Relaxed surfaces of Ta2CGa (P63/mmc)

Miller indices refer to the conventional cell with roughly a = 3.1 Å, c = 13.6 Å. A slab's termination, or an adsorbate's site, needn't be the most stable one. Unless it was free, the lattice is the bulk crystal's, which may come from another functional.

A (10-12) slab (10 C, 10 Ga and 20 Ta atoms), relaxed in r2SCAN:
40
Lattice="3.105 0 0 0 14.5983 0 0 0 27.4747" pbc="T T F"
Ta 0 4.289 7.609
Ga 0 1.672 8.197
C 1.553 5.308 8.587
C 0 12.521 8.609
Ta 1.553 13.983 8.563
Ga 0 8.752 9.158
Ta 1.553 11.159 9.183
Ta 0 6.066 9.859
Ta 1.553 3.447 9.958
Ga 1.553 0.86 10.818
Ta 0 13.077 10.901
C 0 4.335 11.211
C 1.553 11.589 11.269
Ga 1.553 7.802 11.533
Ta 0 10.138 11.664
Ta 0 2.527 12.459
Ta 1.553 5.141 12.489
Ga 0 14.464 13.328
Ta 1.553 12.132 13.37
C 1.553 3.337 13.737
C 0 10.636 13.737
Ga 0 6.807 14.147
Ta 1.553 9.14 14.105
Ta 1.553 1.532 14.985
Ta 0 4.146 15.015
Ta 0 11.134 15.81
Ga 1.553 13.47 15.941
C 1.553 9.682 16.206
C 0 2.338 16.263
Ta 0 8.194 16.573
Ga 1.553 5.813 16.657
Ta 1.553 3.227 17.516
Ta 0 0.607 17.615
Ta 1.553 10.112 18.292
Ga 0 12.52 18.316
C 1.553 1.365 18.888
Ta 1.553 7.288 18.912
C 0 8.751 18.866
Ga 0 5.001 19.277
Ta 0 2.384 19.866

A (10-11) slab (16 C, 16 Ga and 32 Ta atoms), relaxed in r2SCAN:
64
Lattice="6.21 0 0 1.5525 13.8354 0 0 0 25.451" pbc="T T F"
C 6.209 6.867 7.617
Ga 1.57 3.087 7.838
Ga 4.639 3.083 7.843
Ta 3.104 0.841 8.337
Ta 6.212 0.849 8.34
Ta 1.584 7.661 8.618
Ta 4.626 7.662 8.621
C 3.106 13.232 8.635
C 6.209 13.237 8.629
Ta 6.209 5.197 8.806
Ta 3.106 5.128 8.998
Ta 1.547 11.98 9.432
Ta 4.663 11.979 9.43
Ga 3.102 9.702 9.714
Ga 6.214 9.653 9.748
C 1.533 6.132 10.076
C 4.677 6.132 10.078
Ga 3.105 2.68 10.359
Ga 6.209 2.675 10.365
Ta 1.552 0.325 10.772
Ta 4.658 0.327 10.773
Ta 3.105 7.188 11.197
Ta 6.211 7.174 11.201
C 1.553 12.758 11.406
C 4.657 12.765 11.408
Ta 1.549 4.615 11.599
Ta 4.662 4.614 11.601
Ta 3.108 11.391 12.082
Ta 6.207 11.396 12.075
Ga 1.548 9.108 12.51
Ga 4.662 9.109 12.505
C 3.105 5.619 12.717
C 6.21 5.604 12.734
Ga 1.557 2.114 12.941
Ga 4.653 2.114 12.946
Ta 1.55 13.666 13.369
Ta 4.66 13.662 13.376
Ta 1.556 6.607 13.852
Ta 4.653 6.608 13.85
C 3.104 12.3 14.045
C 6.211 12.292 14.043
Ta 3.104 4.049 14.25
Ta 6.21 4.034 14.254
Ta 1.553 10.897 14.679
Ta 4.657 10.895 14.678
Ga 3.106 8.548 15.086
Ga 6.21 8.542 15.092
C 1.572 5.09 15.375
C 4.638 5.09 15.373
Ga 6.213 1.521 15.737
Ga 3.101 1.569 15.703
Ta 3.11 13.077 16.019
Ta 6.205 13.079 16.021
Ta 6.209 6.095 16.453
Ta 3.106 6.026 16.645
Ta 1.521 3.562 16.833
Ta 4.689 3.56 16.83
C 1.552 11.825 16.816
C 4.659 11.82 16.822
Ta 3.103 10.373 17.111
Ta 6.211 10.382 17.114
Ga 1.535 8.135 17.613
Ga 4.676 8.14 17.608
C 3.106 4.355 17.834

A (0001) slab (2 C, 2 Ga and 4 Ta atoms), relaxed in r2SCAN with the first 3 atoms held:
8
Lattice="3.105 0 0 -1.5525 2.689 0 0 0 26.3117" pbc="T T F"
C 0 0 10.843
Ta 1.553 0.896 12.076
Ga 0 1.793 14.236
Ga 1.553 0.896 7.411
Ta 0 1.793 9.617
Ta 1.553 0.896 16.407
C 0 0 17.655
Ta 0 1.793 18.827

A (10-13) slab (20 C, 20 Ga and 40 Ta atoms), relaxed in r2SCAN:
80
Lattice="3.105 0 0 0 31.5762 0 0 0 26.4575" pbc="T T F"
C 0 5.72 7.449
Ta 0 3.934 8.335
Ga 1.553 9.239 8.391
Ga 0 24.847 8.388
C 0 28.725 8.414
Ta 1.553 6.463 8.522
C 1.553 13.076 8.516
Ta 1.553 19.751 8.463
Ta 1.553 30.18 8.593
Ga 0 0.94 8.731
Ta 0 14.533 8.715
Ta 0 11.625 8.831
Ga 1.553 16.878 8.775
Ta 1.553 27.29 8.778
Ta 0 22.143 8.892
C 1.553 4.512 9.645
C 0 20.19 9.827
Ta 1.553 2.481 10.58
Ga 0 7.885 10.564
Ta 0 18.248 10.744
Ga 1.553 23.611 10.695
Ta 0 28.928 10.766
Ta 1.553 13.202 10.86
C 1.553 27.395 10.904
C 0 11.675 10.967
Ta 0 5.095 11.055
Ta 1.553 10.175 11.101
Ta 0 25.889 11.093
Ga 1.553 31.305 11.064
Ga 0 15.538 11.212
Ta 1.553 20.834 11.215
C 0 3.111 11.971
C 1.553 18.857 12.147
Ta 0 1.136 12.91
Ga 1.553 6.455 12.962
Ta 0 11.833 13.138
Ta 1.553 16.897 13.084
Ga 0 22.238 13.092
Ta 1.553 27.611 13.059
C 1.553 10.292 13.229
C 0 26.08 13.229
Ta 0 8.751 13.319
Ta 1.553 3.687 13.373
Ta 1.553 24.549 13.398
Ga 0 29.923 13.366
Ga 1.553 14.129 13.495
Ta 0 19.448 13.548
C 1.553 1.727 14.311
C 0 17.473 14.486
Ga 0 5.046 15.246
Ta 1.553 31.326 15.242
Ta 1.553 10.409 15.357
Ta 0 15.49 15.403
Ga 1.553 20.856 15.394
Ta 0 26.272 15.365
C 0 8.91 15.491
Ta 1.553 7.382 15.598
C 1.553 24.766 15.554
Ta 0 2.336 15.714
Ta 0 23.232 15.692
Ga 1.553 28.55 15.762
Ga 0 12.699 15.894
Ta 1.553 18.104 15.877
C 0 0.394 16.631
C 1.553 16.073 16.812
Ta 0 8.96 17.627
Ta 0 30.018 17.566
Ga 1.553 3.706 17.683
Ta 0 6.051 17.743
Ga 0 19.644 17.727
Ta 1.553 24.87 17.679
C 1.553 7.509 17.942
Ta 1.553 14.122 17.935
Ta 1.553 21.981 17.865
Ta 1.553 0.833 17.994
C 0 23.436 18.044
Ga 1.553 11.345 18.067
Ta 0 16.65 18.123
Ga 0 27.314 18.069
C 0 14.865 19.009

A (0001) slab (4 C, 4 Ga and 8 Ta atoms), relaxed in r2SCAN:
16
Lattice="3.105 0 0 0 5.378 0 0 0 28.4716" pbc="T T F"
Ga 1.553 1.459 7.437
Ta 0 1.729 9.618
Ta 1.553 4.373 9.643
C 0 5.287 10.817
C 1.553 2.62 10.864
Ta 1.553 0.813 12.069
Ta 0 3.51 12.096
Ga 0 1.71 14.234
Ga 1.553 4.399 14.237
Ta 1.553 0.821 16.375
Ta 0 3.502 16.403
C 0 5.309 17.607
C 1.553 2.598 17.655
Ta 0 1.684 18.829
Ta 1.553 4.418 18.854
Ga 0 4.148 21.035

A (10-11) slab (8 C, 8 Ga and 16 Ta atoms), relaxed in r2SCAN with the first 12 atoms held:
32
Lattice="3.105 0 0 1.5525 13.8354 0 0 0 25.2312" pbc="T T F"
Ta 1.553 0.338 10.767
Ta 3.105 7.169 11.207
C 1.553 12.79 11.407
Ta 1.553 4.576 11.607
Ta 3.105 11.406 12.046
Ga 1.553 9.114 12.506
C 3.105 5.611 12.725
Ga 1.553 2.109 12.945
Ta 1.553 13.651 13.405
Ta 1.553 6.646 13.844
C 3.105 12.267 14.044
Ta 3.105 4.053 14.244
C 3.105 6.767 7.616
Ga 1.552 3.069 7.834
Ta 3.105 0.833 8.324
Ta 1.553 7.66 8.569
C 3.105 13.232 8.63
Ta 3.105 5.171 8.86
Ta 1.552 11.979 9.431
Ga 3.105 9.686 9.777
C 1.553 6.124 10.059
Ga 3.105 2.671 10.354
Ta 1.552 10.881 14.675
Ga 3.105 8.542 15.132
C 1.553 5.146 15.34
Ga 3.105 1.525 15.787
Ta 3.105 13.053 16.028
Ta 3.105 6.113 16.527
Ta 1.552 3.588 16.712
C 1.553 11.793 16.825
Ta 3.106 10.353 17.129
Ga 1.553 8.113 17.682

A (10-13) slab (10 C, 10 Ga and 20 Ta atoms), relaxed in r2SCAN with the first 16 atoms held:
40
Lattice="3.105 0 0 1.5525 15.7881 0 0 0 25.5465" pbc="T T F"
Ta 1.553 2.483 10.672
Ga 3.105 7.834 10.725
Ta 1.553 13.184 10.777
C 3.105 11.666 10.917
Ta 1.553 10.148 11.058
Ga 3.105 15.499 11.11
Ta 3.105 5.061 11.162
C 3.105 3.085 12.073
Ta 3.105 1.109 12.984
Ga 1.553 6.46 13.036
Ta 3.105 11.81 13.088
C 1.553 10.292 13.229
Ta 3.105 8.774 13.369
Ga 1.553 14.125 13.421
Ta 1.553 3.687 13.474
C 1.553 1.711 14.384
C 3.105 5.725 7.55
Ta 3.105 3.939 8.427
Ga 1.553 9.197 8.378
C 1.553 13.002 8.429
Ta 1.552 6.461 8.627
Ta 3.105 14.457 8.609
Ga 3.105 0.981 8.798
Ta 3.105 11.563 8.779
C 1.552 4.504 9.742
Ga 3.105 5.05 15.341
Ta 3.105 15.514 15.307
Ta 1.552 10.445 15.376
C 3.105 8.936 15.534
Ta 1.553 7.407 15.655
Ta 3.105 2.318 15.793
Ga 3.105 12.725 15.806
C 3.105 0.365 16.697
Ta 1.552 14.191 17.617
Ga 1.552 3.736 17.732
Ta 3.105 9.005 17.665
Ta 3.105 6.1 17.822
C 1.552 7.559 18.005
Ta 1.552 0.807 18.055
Ga 1.551 11.464 18.081

A (10-12) slab (10 C, 10 Ga and 20 Ta atoms), relaxed in r2SCAN with the first 14 atoms held:
40
Lattice="3.105 0 0 0 14.5983 0 0 0 26.6038" pbc="T T F"
Ta 1.553 3.511 11.579
Ta 0 6.134 11.654
Ga 1.553 0.843 12.45
Ta 0 13.103 12.487
C 0 4.327 12.866
C 1.553 11.626 12.866
Ta 0 10.15 13.245
Ga 1.553 7.812 13.283
Ta 0 2.52 14.079
Ta 1.553 5.143 14.154
Ga 0 14.45 14.95
Ta 1.553 12.112 14.987
C 1.553 3.337 15.366
C 0 10.636 15.366
Ga 1.553 2.653 7.631
Ta 0 0.363 7.699
C 1.553 13.493 7.734
C 0 6.229 7.958
Ga 1.553 9.758 8.283
Ta 0 12.131 8.304
Ta 1.553 7.063 8.948
Ta 0 4.521 9.022
Ga 0 1.822 10.02
Ta 1.553 14.052 10.024
C 1.553 5.336 10.329
C 0 12.565 10.388
Ga 0 8.785 10.708
Ta 1.553 11.117 10.793
Ta 1.553 9.145 15.729
Ga 0 6.769 15.775
Ta 1.553 1.507 16.581
Ta 0 4.148 16.654
Ta 0 11.008 17.475
Ga 1.553 13.332 17.678
C 0 2.397 17.827
C 1.553 9.611 18.017
Ta 0 8.144 18.061
Ga 1.553 5.805 18.394
Ta 0 0.618 18.981
Ta 1.553 2.997 19.148

A (21-32) slab (22 C, 22 Ga and 44 Ta atoms), relaxed in r2SCAN:
88
Lattice="8.2151 0 0 -2.3472 13.7229 0 0 0 25.9868" pbc="T T F"
Ta 0.653 5.198 7.713
Ga 4.229 2.949 8.015
C 2.234 6.463 7.956
C 5.185 13.208 7.958
Ta 5.886 0.764 8.077
Ta -1.324 12.086 8.237
Ta 5.87 5.166 8.513
Ta 4.021 7.386 8.481
Ga 1.283 2.758 8.644
Ga -0.053 9.67 8.563
C 2.308 13.01 8.847
Ta 2.965 0.573 8.863
C -0.601 6.318 8.888
Ga 5.589 9.634 8.983
Ta 4.077 11.875 9.199
Ta 2.915 4.944 9.416
Ta 1.131 7.445 9.493
Ga 6.564 2.773 9.695
Ta 0.011 0.545 9.758
C 4.712 6.103 9.989
Ga 2.966 9.5 10.04
C -0.582 12.96 10.004
Ta 1.201 11.708 10.106
Ta 6.497 7.314 10.392
Ta 0.038 4.783 10.474
Ta 5.295 0.381 10.847
Ga 3.482 2.557 10.791
C 1.764 5.965 10.994
C 4.696 12.821 10.996
Ta -1.757 11.54 11.108
Ga 0.019 9.358 11.264
Ta 5.293 4.656 11.453
Ta 3.521 7.109 11.48
Ta 2.345 0.18 11.819
Ga 0.602 2.411 11.77
C 7.036 5.837 11.97
C 1.755 12.641 11.983
Ga 5.288 9.22 12.132
Ta 3.522 11.391 12.167
Ta 2.355 4.492 12.499
Ta 0.581 6.965 12.515
Ta 7.632 0.057 12.815
Ga 5.855 2.27 12.793
C 4.108 5.657 12.993
C -1.174 12.519 12.993
Ga 2.36 9.044 13.194
Ta 0.583 11.257 13.172
Ta -0.581 4.349 13.472
Ta 5.86 6.822 13.488
Ta 2.346 13.646 13.82
Ga 2.928 2.095 13.855
C 1.179 5.477 14.016
C 4.113 12.396 14.004
Ga -0.602 8.903 14.217
Ta 5.87 11.134 14.168
Ta 4.694 4.206 14.507
Ta 2.922 6.658 14.533
Ga -0.019 1.957 14.723
Ta -0.591 13.497 14.879
C 6.452 5.349 14.993
C 1.172 12.216 14.991
Ta 2.92 10.933 15.14
Ga 4.733 8.757 15.196
Ta -0.038 6.531 15.513
Ta 1.718 4.001 15.595
Ga 5.249 1.814 15.946
Ta 4.667 13.329 15.881
C 3.503 5.212 15.998
C -1.765 12.077 15.983
Ta -0.011 10.769 16.229
Ga 1.651 8.541 16.291
Ta 7.084 3.869 16.494
Ta 5.3 6.37 16.571
Ta 1.791 13.162 16.788
Ga 2.626 1.68 17.004
C 0.601 4.996 17.099
Ta 5.25 10.741 17.124
C 3.56 12.027 17.14
Ga -1.283 8.556 17.343
Ga 0.053 1.644 17.424
Ta 4.194 3.928 17.505
Ta 2.345 6.148 17.474
Ta -1.023 12.951 17.75
Ta 2.329 10.55 17.91
C 5.981 4.851 18.031
Ga 3.986 8.365 17.971
C 0.682 11.829 18.029
Ta -0.653 6.116 18.273

A (31-42) slab (28 C, 28 Ga and 56 Ta atoms), relaxed in r2SCAN with the first 46 atoms held:
112
Lattice="11.1953 0 0 -5.1671 13.6533 0 0 0 25.8965" pbc="T T F"
Ta 0.861 7.591 11.044
Ga 5.598 9.765 11.033
C 7.32 6.338 11.157
C -0.861 13.164 11.157
Ga 9.042 2.911 11.28
Ta 2.584 5.085 11.269
Ta 10.765 0.71 11.538
Ta 0.861 11.884 11.516
Ta -2.153 7.509 11.786
Ga 2.584 9.683 11.774
C 4.306 6.256 11.898
C -3.875 13.083 11.898
Ga 6.028 2.829 12.022
Ta -0.431 5.003 12.01
Ta 7.751 0.628 12.28
Ta -2.153 11.803 12.258
Ta 6.028 7.428 12.527
Ga -0.431 9.602 12.516
C 1.292 6.175 12.639
C 4.306 13.001 12.639
Ga 3.014 2.748 12.763
Ta 7.751 4.922 12.752
Ta 4.736 0.547 13.021
Ta 6.028 11.721 12.999
Ta 3.014 7.346 13.268
Ga -3.445 9.52 13.257
C -1.722 6.093 13.381
C 1.292 12.92 13.381
Ga 0 2.666 13.504
Ta 4.736 4.841 13.493
Ta 3.014 11.64 13.74
Ta 1.722 0.465 13.763
Ta 0 7.265 14.01
Ga 4.736 9.439 13.998
C 6.459 6.012 14.122
C -1.722 12.838 14.122
Ga 8.181 2.585 14.246
Ta 1.722 4.759 14.234
Ta 9.904 0.384 14.504
Ta 0 11.559 14.482
Ga 1.722 9.357 14.74
Ta 8.181 7.183 14.751
C 3.445 5.93 14.863
C -4.736 12.757 14.863
Ga 5.167 2.503 14.987
Ta -1.292 4.678 14.976
C 0.089 6.919 7.589
Ga 1.843 3.253 7.88
Ta 3.438 1.01 8.101
Ta 1.753 7.879 8.145
C -0.092 13.366 8.193
C 8.218 6.795 8.342
Ta 3.455 5.556 8.402
Ga 9.982 3.183 8.476
Ta 1.633 12.297 8.637
Ta 0.467 0.998 8.771
Ta -1.288 7.814 8.818
C -3.059 13.249 8.814
Ta 0.437 5.412 8.92
C 5.124 6.601 8.984
Ga 3.214 10.049 8.952
Ga 6.987 3.122 9.207
Ta 8.648 0.905 9.359
Ga 0.417 9.944 9.434
Ta -1.327 12.083 9.379
C 5.151 13.242 9.548
Ga 4.076 3.147 9.604
Ta 6.849 7.663 9.558
Ta 8.589 5.304 9.694
C 2.143 6.52 9.708
Ta 5.608 0.864 9.983
Ta -4.312 12.084 10.066
Ga -2.715 9.822 10.218
Ta 3.885 7.698 10.303
C -0.866 6.408 10.374
C 2.157 13.247 10.444
Ta 5.607 5.174 10.524
Ga 0.883 3.029 10.571
Ta 3.898 12.003 10.738
Ta 2.601 0.804 10.781
Ta -3.03 11.46 15.232
Ta 6.876 0.28 15.295
Ta 5.152 7.08 15.546
Ga -1.309 9.248 15.452
C 0.432 5.883 15.569
C 3.452 12.672 15.575
Ta 6.891 4.577 15.746
Ga 2.265 2.433 15.889
Ta 3.884 0.173 15.96
Ta 5.164 11.38 16.041
Ta 2.136 7.012 16.231
C 8.627 5.768 16.288
Ta 3.907 4.577 16.415
Ga 6.717 9.092 16.448
C 0.454 12.683 16.482
Ga -0.674 2.314 16.621
Ta 0.919 0.133 16.651
Ta 2.131 11.372 16.665
Ga 3.746 9.136 16.826
Ga 7.814 2.304 17.025
Ta -0.855 6.943 16.966
Ta 0.889 4.473 17.052
C 5.596 5.649 17.098
C -2.512 12.638 17.213
Ta -0.877 11.246 17.251
Ta 4.001 13.591 17.392
Ga 0.822 9.08 17.561
Ta 7.335 6.663 17.658
Ta 9.248 4.491 17.808
C 5.708 12.515 17.84
Ta -3.844 11.223 17.923
Ga -2.253 8.971 18.193

A (20-23) slab (16 C, 16 Ga and 32 Ta atoms), relaxed in r2SCAN with the first 25 atoms held:
64
Lattice="3.105 0 0 1.5525 28.3165 0 0 0 25.4252" pbc="T T F"
C 1.553 26.784 10.779
Ta 3.105 6.665 11.345
Ga 1.553 16.006 11.316
Ta 3.105 25.347 11.287
C 3.105 19.514 11.424
Ta 1.553 4.046 11.502
Ga 1.553 23.021 11.531
Ta 3.105 13.68 11.56
C 1.553 12.243 12.068
Ga 1.553 1.465 12.605
Ta 3.105 10.806 12.576
Ta 1.553 20.44 12.634
C 3.105 4.972 12.713
Ga 1.553 8.48 12.82
Ta 3.105 17.821 12.791
Ta 1.553 27.456 12.849
C 3.105 26.018 13.357
Ta 1.553 5.899 13.923
Ga 3.105 15.24 13.894
Ta 1.553 24.581 13.865
C 1.553 18.748 14.001
Ta 3.105 3.28 14.08
Ta 1.553 12.914 14.138
Ga 3.105 22.255 14.109
C 3.105 11.477 14.646
Ga 1.552 2.917 7.572
Ta 3.105 0.618 7.881
C 3.105 27.472 8.054
Ta 1.553 26.16 8.744
Ta 3.105 4.826 8.885
Ta 1.553 7.355 8.928
Ga 3.105 16.662 8.893
Ga 3.105 23.768 8.936
C 1.553 20.251 8.972
Ta 1.552 14.387 9.154
C 3.105 12.931 9.338
Ta 3.105 21.153 9.894
Ga 3.105 2.271 10.042
Ta 1.552 11.616 10.025
Ga 3.105 9.311 10.058
C 1.553 5.68 10.153
Ta 1.552 18.622 10.154
Ta 3.105 28.224 10.282
Ta 1.553 10.043 15.154
Ta 3.105 19.686 15.207
Ga 3.105 0.627 15.28
C 1.552 4.215 15.321
Ga 3.105 7.681 15.34
Ta 1.553 17.049 15.384
Ta 3.105 26.604 15.414
C 1.552 25.269 16.091
Ta 3.105 23.812 16.28
C 3.105 18.048 16.538
Ta 3.105 5.053 16.603
Ta 1.552 2.546 16.657
Ta 3.105 12.104 16.692
Ga 1.553 14.418 16.688
Ga 1.552 21.502 16.788
C 1.553 10.779 17.371
Ta 3.105 9.318 17.54
C 3.105 3.349 17.69
Ga 1.553 7.049 17.812
Ta 1.552 18.756 17.797
Ta 3.105 16.382 17.858

A (21-31) slab (22 C, 22 Ga and 44 Ta atoms), relaxed in r2SCAN with the first 34 atoms held:
88
Lattice="8.2151 0 0 2.934 13.6096 0 0 0 25.9642" pbc="T T F"
Ta 9.389 7.743 10.92
C 7.628 13.306 10.997
Ta 2.934 5.259 11.074
Ta 9.389 12.051 11.243
Ga 2.934 9.872 11.42
C 4.694 6.463 11.504
Ga 6.455 3.055 11.589
Ta 8.215 0.875 11.765
Ta 6.455 7.668 11.934
C 4.694 13.23 12.011
Ta 8.215 5.183 12.088
Ta 6.455 11.975 12.257
Ga 8.215 9.796 12.433
C 1.76 6.387 12.518
Ga 3.521 2.979 12.602
Ta 5.281 0.799 12.779
Ta 3.521 7.592 12.948
C 9.975 13.154 13.024
Ta 5.281 5.107 13.101
Ta 3.521 11.899 13.27
Ga 5.281 9.72 13.447
C 7.042 6.311 13.531
Ga 8.802 2.903 13.616
Ta 2.347 0.724 13.792
Ta 8.802 7.516 13.961
C 7.042 13.078 14.038
Ta 2.347 5.031 14.115
Ta 8.802 11.823 14.284
C 4.108 6.236 14.545
Ga 2.347 9.644 14.46
Ga 5.868 2.827 14.629
Ta 7.628 0.648 14.806
Ta 5.868 7.44 14.975
C 4.108 13.002 15.051
C 8.305 6.922 7.567
Ga 1.941 3.321 7.789
Ta 1.778 7.924 7.946
Ta 3.566 1.122 7.962
C 8.149 13.441 7.952
Ta 3.55 5.626 8.123
Ta 9.894 12.38 8.297
C 5.265 6.692 8.514
Ga 3.283 10.128 8.573
Ga 7.149 3.265 8.715
Ta 0.621 1.047 8.781
Ta 8.806 5.466 8.933
Ta 7.01 7.794 8.874
C 5.269 13.367 8.866
Ga 8.715 10.013 9.259
Ta 7.029 12.202 9.284
Ga 4.266 3.274 9.377
C 2.335 6.625 9.504
Ta 5.879 1.033 9.668
Ta 4.118 7.826 9.896
C 10.569 13.385 10.021
Ta 5.878 5.334 10.069
Ta 4.135 12.165 10.182
Ga 5.846 9.94 10.285
C 7.638 6.525 10.461
Ga 1.211 3.138 10.595
Ta 2.964 0.977 10.763
Ta 7.647 4.951 15.145
Ta 5.842 11.729 15.287
C 9.401 6.19 15.549
Ga 7.597 9.567 15.483
Ga 2.912 2.761 15.789
Ta 4.678 0.548 15.875
Ta 2.932 7.367 16.025
C 9.389 12.917 16.03
Ta 4.693 4.879 16.174
Ta 2.93 11.643 16.379
C 6.452 6.089 16.509
Ga 4.589 9.41 16.682
Ta 1.788 0.465 16.768
Ga 8.399 2.658 16.883
Ta 8.189 7.292 16.978
Ta 1.802 4.888 17.113
C 6.491 12.942 17.196
Ta 8.192 11.642 17.273
Ga 5.714 2.635 17.42
Ga 9.84 9.429 17.359
C 3.51 6.013 17.593
Ta 7.143 0.284 17.765
Ta 7.186 4.855 18.011
Ta 5.291 7.041 17.968
Ta 5.266 11.561 18.089
C 3.602 12.836 18.099
Ga 6.904 9.348 18.321
